Relaxed surfaces of NiTi11O24 (Pmmm)

Miller indices refer to the conventional cell with roughly a = 6.5 Å, b = 8.8 Å, c = 12.9 Å. A slab's termination, or an adsorbate's site, needn't be the most stable one. Unless it was free, the lattice is the bulk crystal's, which may come from another functional.

A (001) slab (2 Ni, 48 O and 22 Ti atoms), relaxed in r2SCAN with the first 36 atoms held:
72
Lattice="6.4737 0 0 0 8.8405 0 0 0 26.9899" pbc="T T F"
O 0 0 9.344
O 0 2.952 9.269
O 0 5.888 9.269
Ti 0 4.42 10.526
Ti 3.237 0 10.594
Ti 0 1.475 10.591
O 1.971 1.473 10.606
O 4.503 1.473 10.606
Ti 3.237 2.95 10.623
O 1.973 4.42 10.611
O 4.501 4.42 10.611
Ti 3.237 5.891 10.623
Ti 0 7.366 10.591
O 1.971 7.367 10.606
O 4.503 7.367 10.606
O 0 2.952 11.836
O 0 5.888 11.836
O 0 0 11.865
O 3.237 0 12.581
O 3.237 2.947 12.581
O 3.237 5.893 12.581
Ti 0 0 13.843
O 1.263 1.478 13.843
Ti 3.237 1.466 13.843
O 5.21 1.478 13.843
Ti 0 2.949 13.843
O 1.264 4.42 13.843
Ti 3.237 4.42 13.843
O 5.21 4.42 13.843
Ti 0 5.892 13.843
O 1.263 7.362 13.843
Ti 3.237 7.375 13.843
O 5.21 7.362 13.843
O 3.237 0 15.106
O 3.237 2.947 15.105
O 3.237 5.893 15.105
O 3.235 0.007 6.213
O 3.223 2.99 6.195
O 3.249 5.866 6.194
O 1.181 1.514 7.256
Ti 3.223 1.524 7.28
O 5.274 1.526 7.27
O 1.158 4.421 7.314
Ti 3.237 4.435 7.314
O 5.316 4.428 7.312
O 1.195 7.325 7.266
Ti 3.236 7.344 7.279
O 5.287 7.332 7.26
Ti 6.461 0.002 7.523
Ni 6.466 2.973 7.478
Ni 0.008 5.872 7.478
O 3.234 2.938 8.708
O 3.237 5.901 8.707
O 3.235 8.839 8.707
O 0 -0.001 15.761
O 0.002 2.947 15.757
O 0 5.892 15.76
Ti 3.237 2.945 16.936
Ti 3.237 5.89 16.937
Ti 3.241 8.838 16.942
Ti 0.004 1.458 17.217
O 2.034 1.464 17.241
O 4.443 1.469 17.237
Ti 0 4.408 17.217
O 2.033 4.413 17.238
O 4.442 4.415 17.238
Ti 0.001 7.355 17.219
O 2.034 7.358 17.237
O 4.442 7.365 17.243
O 0.001 2.938 18.291
O 0.002 5.885 18.294
O 0.001 8.831 18.296

A (001) slab with H2O added as an adsorbate (2 H, 2 Ni, 49 O and 22 Ti atoms), relaxed in r2SCAN with the first 21 atoms held:
75
Lattice="6.4737 0 0 0 8.8405 0 0 0 26.9899" pbc="T T F"
O 3.235 0.007 6.213
O 3.223 2.99 6.195
O 3.249 5.866 6.194
O 1.181 1.514 7.256
Ti 3.223 1.524 7.28
O 5.274 1.526 7.27
O 1.158 4.421 7.314
Ti 3.237 4.435 7.314
O 5.316 4.428 7.312
O 1.195 7.325 7.266
Ti 3.236 7.344 7.279
O 5.287 7.332 7.26
Ti 6.461 0.002 7.523
Ni 6.466 2.973 7.478
Ni 0.008 5.872 7.478
O 3.234 2.938 8.708
O 3.237 5.901 8.707
O 3.235 8.839 8.707
O 0 0 9.344
O 0 2.952 9.269
O 0 5.888 9.269
Ti 3.234 2.942 10.53
Ti 3.237 5.894 10.529
Ti 3.232 8.839 10.506
Ti 0 4.43 10.633
O 1.964 1.47 10.675
O 4.504 1.475 10.682
Ti 6.469 1.482 10.734
O 1.972 4.421 10.673
O 4.498 4.424 10.677
Ti 0 7.38 10.744
O 1.965 7.368 10.676
O 4.508 7.374 10.68
O 0.004 2.963 11.843
O 0.001 5.884 11.845
O 0.002 0.005 11.906
O 3.222 0.001 12.695
O 3.222 2.933 12.674
O 3.222 5.916 12.675
Ti 3.227 1.459 13.839
Ti 3.219 4.424 13.764
Ti 3.23 7.389 13.842
O 5.194 1.48 13.928
O 1.266 4.424 13.948
O 5.195 4.425 13.915
O 5.193 7.367 13.938
O 1.262 1.485 13.965
O 1.262 7.372 13.967
Ti 6.465 0.006 14.136
Ti 6.453 2.956 14.128
Ti 6.458 5.894 14.127
O 3.258 2.965 15.211
O 3.247 5.877 15.215
O 3.241 0.008 15.263
O 6.416 0.011 15.96
O 6.417 2.96 15.955
O 6.433 5.886 15.953
Ti 3.223 2.954 16.986
Ti 3.22 5.89 16.992
Ti 3.212 8.835 17.113
O 1.97 1.524 17.26
O 1.993 4.418 17.338
O 1.973 7.33 17.264
O 4.433 1.484 17.414
Ti 6.451 1.488 17.427
O 4.44 4.428 17.384
Ti 6.453 4.425 17.449
O 4.447 7.365 17.356
Ti 6.447 7.362 17.43
O 0.085 0.005 18.523
O 6.471 2.945 18.514
O 6.465 5.905 18.511
O 2.81 8.757 19.318
H 1.833 8.82 19.357
H 3.161 0.635 19.853

A (001) slab with H2O added as an adsorbate (2 H, 2 Ni, 49 O and 22 Ti atoms), relaxed in r2SCAN with the first 21 atoms held:
75
Lattice="6.4737 0 0 0 8.8405 0 0 0 26.9899" pbc="T T F"
O 0.001 2.938 6.199
O 0.002 5.885 6.196
O 0.001 8.831 6.194
O 2.034 1.464 7.249
O 4.442 7.365 7.247
Ti 0.004 1.458 7.273
O 4.443 1.469 7.253
Ti 0 4.408 7.273
O 2.033 4.413 7.252
O 4.442 4.415 7.252
Ti 0.001 7.355 7.271
O 2.034 7.358 7.252
Ti 3.241 8.838 7.548
Ti 3.237 2.945 7.554
Ti 3.237 5.89 7.553
O 0 -0.001 8.729
O 0.002 2.947 8.733
O 0 5.892 8.73
O 3.237 0 9.384
O 3.237 2.947 9.384
O 3.237 5.893 9.384
Ti 0.003 0.002 10.559
Ti 0.001 2.95 10.556
Ti 0.001 5.89 10.557
O 1.276 1.478 10.707
O 5.198 1.474 10.712
O 1.277 4.422 10.705
O 5.196 4.419 10.709
O 1.277 7.363 10.706
O 5.196 7.361 10.713
Ti 3.239 1.474 10.806
Ti 3.237 4.414 10.802
Ti 3.238 7.37 10.79
O 3.234 2.947 11.956
O 3.23 5.894 11.962
O 3.231 8.837 11.955
O 0.016 0.005 12.697
O 0.015 2.968 12.735
O 0.012 5.875 12.751
Ti 0.005 7.368 13.814
Ti 0.023 1.531 13.895
O 4.507 1.467 13.941
O 1.982 1.466 13.99
Ti 0.011 4.385 14.013
O 1.99 4.415 13.993
O 4.503 4.43 13.962
O 1.981 7.372 13.981
O 4.502 7.368 13.952
Ti 3.268 2.944 14.145
Ti 3.234 5.893 14.072
Ti 3.255 8.839 14.11
O 6.438 8.837 15.227
O 6.464 2.929 15.278
O 6.468 5.912 15.28
O 3.284 0.005 15.978
O 3.327 2.932 15.98
O 3.272 5.895 15.971
Ti 6.443 8.838 16.992
Ni 0.048 5.876 17.06
O 1.26 1.463 17.241
Ni 0.063 2.983 17.209
O 1.235 4.471 17.157
O 5.334 4.453 17.247
Ti 3.229 1.403 17.343
Ti 3.348 4.491 17.282
O 1.239 7.327 17.305
O 5.297 7.31 17.337
O 5.291 1.514 17.407
Ti 3.245 7.321 17.438
O 3.056 2.983 18.546
O 3.265 5.839 18.482
O 3.26 8.838 18.485
H 2.192 3.008 19.019
O 0.264 3.092 19.009
H 6.127 2.423 19.355

A (001) slab with H2O added as an adsorbate (2 H, 2 Ni, 49 O and 22 Ti atoms), relaxed in r2SCAN with the first 21 atoms held:
75
Lattice="6.4737 0 0 0 8.8405 0 0 0 26.9899" pbc="T T F"
O 0.001 2.938 6.199
O 0.002 5.885 6.196
O 0.001 8.831 6.194
O 2.034 1.464 7.249
O 4.442 7.365 7.247
Ti 0.004 1.458 7.273
O 4.443 1.469 7.253
Ti 0 4.408 7.273
O 2.033 4.413 7.252
O 4.442 4.415 7.252
Ti 0.001 7.355 7.271
O 2.034 7.358 7.252
Ti 3.241 8.838 7.548
Ti 3.237 2.945 7.554
Ti 3.237 5.89 7.553
O 0 -0.001 8.729
O 0.002 2.947 8.733
O 0 5.892 8.73
O 3.237 0 9.384
O 3.237 2.947 9.384
O 3.237 5.893 9.384
Ti 0.002 0.002 10.553
Ti 0.001 2.949 10.551
Ti 0.001 5.89 10.551
O 1.274 1.48 10.71
O 5.202 1.475 10.72
O 1.274 4.422 10.71
O 5.2 4.418 10.719
O 1.273 7.364 10.713
O 5.202 7.362 10.724
Ti 3.238 1.472 10.809
Ti 3.238 4.419 10.81
Ti 3.237 7.369 10.806
O 3.23 0 11.954
O 3.232 2.946 11.959
O 3.23 5.893 11.959
O 0.026 0.013 12.71
O 0.024 2.962 12.77
O 0.022 5.864 12.765
Ti 0.022 7.365 13.824
Ti 0.026 1.504 13.893
O 4.517 7.369 13.947
O 1.982 1.469 14.013
O 4.519 1.468 13.952
Ti 0.022 4.403 14.006
O 1.992 4.415 14.013
O 4.513 4.425 13.959
O 1.982 7.367 13.996
Ti 3.271 2.944 14.146
Ti 3.258 5.892 14.129
Ti 3.264 8.837 14.154
O 6.448 8.82 15.231
O 6.452 2.943 15.336
O 6.454 5.908 15.292
O 3.345 2.944 15.976
O 3.304 5.893 15.978
O 3.306 8.835 15.983
Ti 0.014 8.838 16.992
Ni 0.056 5.888 17.067
O 1.277 1.462 17.21
Ni 0.08 2.966 17.169
O 1.244 4.471 17.167
O 1.255 7.322 17.307
Ti 3.29 1.475 17.409
O 5.318 1.504 17.371
Ti 3.313 4.427 17.368
O 5.374 4.447 17.357
Ti 3.282 7.325 17.431
O 5.32 7.306 17.363
O 3.098 2.976 18.499
O 3.274 5.846 18.503
O 3.278 8.836 18.485
O 0.383 2.953 19.083
H 1.377 2.994 19.109
H 0.053 3.798 19.419

A (001) slab with H2O added as an adsorbate (2 H, 2 Ni, 49 O and 22 Ti atoms), relaxed in r2SCAN with the first 21 atoms held:
75
Lattice="6.4737 0 0 0 8.8405 0 0 0 26.9899" pbc="T T F"
O 0.001 2.938 6.199
O 0.002 5.885 6.196
O 0.001 8.831 6.194
O 2.034 1.464 7.249
O 4.442 7.365 7.247
Ti 0.004 1.458 7.273
O 4.443 1.469 7.253
Ti 0 4.408 7.273
O 2.033 4.413 7.252
O 4.442 4.415 7.252
Ti 0.001 7.355 7.271
O 2.034 7.358 7.252
Ti 3.241 8.838 7.548
Ti 3.237 2.945 7.554
Ti 3.237 5.89 7.553
O 0 -0.001 8.729
O 0.002 2.947 8.733
O 0 5.892 8.73
O 3.237 0 9.384
O 3.237 2.947 9.384
O 3.237 5.893 9.384
Ti 6.471 0.003 10.56
Ti 6.472 2.949 10.556
Ti 6.47 5.89 10.555
O 1.277 1.478 10.704
O 5.198 1.474 10.712
O 1.277 4.423 10.704
O 5.197 4.419 10.711
O 1.277 7.364 10.705
O 5.197 7.362 10.715
Ti 3.233 1.476 10.807
Ti 3.232 4.415 10.803
Ti 3.231 7.372 10.79
O 3.234 2.947 11.957
O 3.23 5.895 11.961
O 3.23 8.838 11.956
O 0.023 0.007 12.699
O 0.024 2.963 12.736
O 0.021 5.877 12.752
Ti 0.019 7.374 13.815
Ti 0.031 1.535 13.904
O 4.514 1.465 13.945
O 4.51 4.429 13.949
O 4.51 7.37 13.949
O 1.989 1.469 13.998
Ti 0.018 4.39 14.006
O 1.997 4.418 13.998
O 1.988 7.368 13.986
Ti 3.273 2.944 14.147
Ti 3.248 5.891 14.07
Ti 3.265 8.838 14.115
O 6.454 8.83 15.228
O 6.463 2.939 15.282
O 6.457 5.904 15.282
O 3.344 2.944 15.979
O 3.293 5.886 15.971
O 3.291 8.838 15.98
Ti 0.017 0.017 16.994
Ni 0.055 5.888 17.061
O 1.28 1.465 17.214
Ni 0.075 2.979 17.21
O 1.242 4.474 17.169
O 5.286 1.504 17.348
O 5.356 4.448 17.329
Ti 3.323 4.483 17.284
O 1.253 7.32 17.298
O 5.312 7.313 17.345
Ti 3.289 1.399 17.351
Ti 3.28 7.318 17.435
O 3.058 2.973 18.544
O 3.277 5.833 18.487
O 3.269 8.829 18.485
O 0.301 2.951 19.01
H 2.176 2.997 18.987
H 6.262 3.702 19.34

A (001) slab (2 Ni, 48 O and 22 Ti atoms), relaxed in r2SCAN with the first 21 atoms held:
72
Lattice="6.4737 0 0 0 8.8405 0 0 0 26.9899" pbc="T T F"
O 0.001 2.938 6.199
O 0.002 5.885 6.196
O 0.001 8.831 6.194
O 2.034 1.464 7.249
O 4.442 7.365 7.247
Ti 0.004 1.458 7.273
O 4.443 1.469 7.253
Ti 0 4.408 7.273
O 2.033 4.413 7.252
O 4.442 4.415 7.252
Ti 0.001 7.355 7.271
O 2.034 7.358 7.252
Ti 3.241 8.838 7.548
Ti 3.237 2.945 7.554
Ti 3.237 5.89 7.553
O 0 -0.001 8.729
O 0.002 2.947 8.733
O 0 5.892 8.73
O 3.237 0 9.384
O 3.237 2.947 9.384
O 3.237 5.893 9.384
Ti 6.473 -0.001 10.549
Ti 0 2.949 10.55
Ti -0.001 5.89 10.548
O 1.271 1.477 10.72
O 5.203 1.474 10.72
O 1.273 4.423 10.718
O 5.202 4.418 10.718
O 1.271 7.365 10.719
O 5.203 7.362 10.719
Ti 3.236 1.471 10.812
Ti 3.236 4.42 10.815
Ti 3.236 7.368 10.812
O 3.237 0 11.954
O 3.237 2.946 11.96
O 3.238 5.894 11.96
O 0.001 0 12.722
O 0.003 2.964 12.774
O 6.472 5.876 12.773
Ti 6.471 1.484 13.867
Ti 0.005 7.36 13.865
O 1.965 1.466 13.984
O 4.509 1.473 13.984
O 1.974 4.42 13.992
O 4.501 4.42 13.992
Ti 6.472 4.422 13.988
O 1.966 7.368 13.985
O 4.51 7.373 13.983
Ti 3.239 -0.001 14.177
Ti 3.233 2.946 14.158
Ti 3.24 5.893 14.158
O 0.012 2.941 15.317
O 6.466 5.897 15.317
O 6.472 8.839 15.259
O 3.235 2.938 15.983
O 3.24 5.901 15.983
O 3.239 8.839 15.99
Ti 6.468 8.839 17.023
Ni 6.469 2.966 17.099
Ni 0.007 5.871 17.099
O 5.27 1.528 17.348
O 1.163 4.417 17.276
O 5.313 4.419 17.274
O 1.204 7.31 17.348
O 1.196 1.518 17.352
Ti 3.225 1.503 17.446
Ti 3.24 4.417 17.409
Ti 3.242 7.331 17.446
O 5.279 7.317 17.353
O 3.227 2.981 18.509
O 3.248 5.855 18.509
O 3.237 8.838 18.493

A (001) slab with NH3 added as an adsorbate (3 H, 1 N, 2 Ni, 48 O and 22 Ti atoms), relaxed in r2SCAN with the first 21 atoms held:
76
Lattice="6.4737 0 0 0 8.8405 0 0 0 26.9899" pbc="T T F"
O 3.235 0.007 6.213
O 3.223 2.99 6.195
O 3.249 5.866 6.194
O 1.181 1.514 7.256
Ti 3.223 1.524 7.28
O 5.274 1.526 7.27
O 1.158 4.421 7.314
Ti 3.237 4.435 7.314
O 5.316 4.428 7.312
O 1.195 7.325 7.266
Ti 3.236 7.344 7.279
O 5.287 7.332 7.26
Ti 6.461 0.002 7.523
Ni 6.466 2.973 7.478
Ni 0.008 5.872 7.478
O 3.234 2.938 8.708
O 3.237 5.901 8.707
O 3.235 8.839 8.707
O 0 0 9.344
O 0 2.952 9.269
O 0 5.888 9.269
Ti 3.232 2.942 10.531
Ti 3.237 5.894 10.531
Ti 3.235 8.838 10.506
Ti 6.471 4.421 10.632
O 1.965 1.468 10.675
O 4.507 1.473 10.677
Ti 6.468 1.473 10.739
O 1.974 4.419 10.674
O 4.5 4.422 10.674
Ti 0.001 7.37 10.74
O 1.966 7.367 10.677
O 4.509 7.372 10.676
O 0.003 2.959 11.843
O 6.472 5.881 11.844
O 0 0 11.908
O 3.234 -0.001 12.69
O 3.234 2.926 12.671
O 3.233 5.913 12.671
Ti 3.234 1.448 13.846
Ti 3.237 4.42 13.751
Ti 3.235 7.392 13.845
O 5.202 1.475 13.946
O 1.271 4.421 13.935
O 5.2 4.418 13.926
O 5.201 7.36 13.947
O 1.269 1.478 13.955
O 1.268 7.364 13.954
Ti 6.471 2.95 14.129
Ti 6.472 5.888 14.127
Ti 6.469 8.839 14.132
O 3.244 2.964 15.208
O 3.242 5.875 15.207
O 3.237 0 15.256
O 6.46 0 15.961
O 6.462 2.956 15.956
O 6.462 5.885 15.956
Ti 3.237 2.953 16.98
Ti 3.234 5.885 16.979
Ti 3.224 8.839 17.136
O 1.998 1.507 17.316
O 1.998 7.33 17.318
O 4.462 1.499 17.353
Ti 6.464 1.479 17.43
O 2.01 4.417 17.355
O 4.455 4.423 17.37
O 4.462 7.345 17.352
Ti 6.463 7.359 17.43
Ti 6.472 4.42 17.451
O 0.024 0 18.522
O 6.472 2.941 18.518
O 6.47 5.898 18.519
N 3.081 8.839 19.397
H 2.089 0.036 19.62
H 3.544 0.797 19.815
H 3.477 8.006 19.815

A (001) slab (2 Ni, 48 O and 22 Ti atoms), relaxed in r2SCAN with the first 21 atoms held:
72
Lattice="6.4737 0 0 0 8.8405 0 0 0 26.9899" pbc="T T F"
O 3.235 0.007 6.213
O 3.223 2.99 6.195
O 3.249 5.866 6.194
O 1.181 1.514 7.256
Ti 3.223 1.524 7.28
O 5.274 1.526 7.27
O 1.158 4.421 7.314
Ti 3.237 4.435 7.314
O 5.316 4.428 7.312
O 1.195 7.325 7.266
Ti 3.236 7.344 7.279
O 5.287 7.332 7.26
Ti 6.461 0.002 7.523
Ni 6.466 2.973 7.478
Ni 0.008 5.872 7.478
O 3.234 2.938 8.708
O 3.237 5.901 8.707
O 3.235 8.839 8.707
O 0 0 9.344
O 0 2.952 9.269
O 0 5.888 9.269
Ti 3.233 2.946 10.527
Ti 3.239 5.893 10.527
Ti 3.236 8.84 10.505
Ti 6.473 4.421 10.636
O 1.966 1.47 10.682
O 4.504 1.475 10.683
Ti 6.47 1.473 10.743
O 1.974 4.419 10.673
O 4.498 4.421 10.672
Ti 0.003 7.37 10.744
O 1.968 7.365 10.684
O 4.506 7.37 10.681
O 0.001 2.961 11.843
O 6.471 5.88 11.843
O 6.473 0.001 11.909
O 3.236 0 12.688
O 3.236 2.947 12.683
O 3.236 5.893 12.683
Ti 3.236 1.472 13.812
Ti 3.236 4.42 13.812
Ti 3.236 7.368 13.812
O 1.273 1.478 13.956
O 5.199 1.475 13.955
O 1.273 4.422 13.955
O 5.199 4.418 13.955
O 1.273 7.365 13.955
O 5.198 7.362 13.956
Ti 6.473 0 14.153
Ti 6.472 2.949 14.158
Ti 6.472 5.891 14.158
O 3.236 -0.001 15.235
O 3.236 2.946 15.236
O 3.236 5.893 15.235
O 6.473 0 15.971
O 6.472 2.948 15.969
O 6.472 5.892 15.969
Ti 3.236 0 17.022
Ti 3.236 2.947 17.021
Ti 3.236 5.893 17.021
O 2.015 1.471 17.369
O 4.457 1.475 17.369
O 2.014 4.418 17.369
O 4.457 4.422 17.37
O 2.015 7.365 17.37
O 4.457 7.369 17.369
Ti 6.473 1.471 17.473
Ti 6.473 4.419 17.475
Ti 6.472 7.368 17.473
O 6.473 0 18.532
O 6.473 2.946 18.531
O 6.472 5.894 18.531
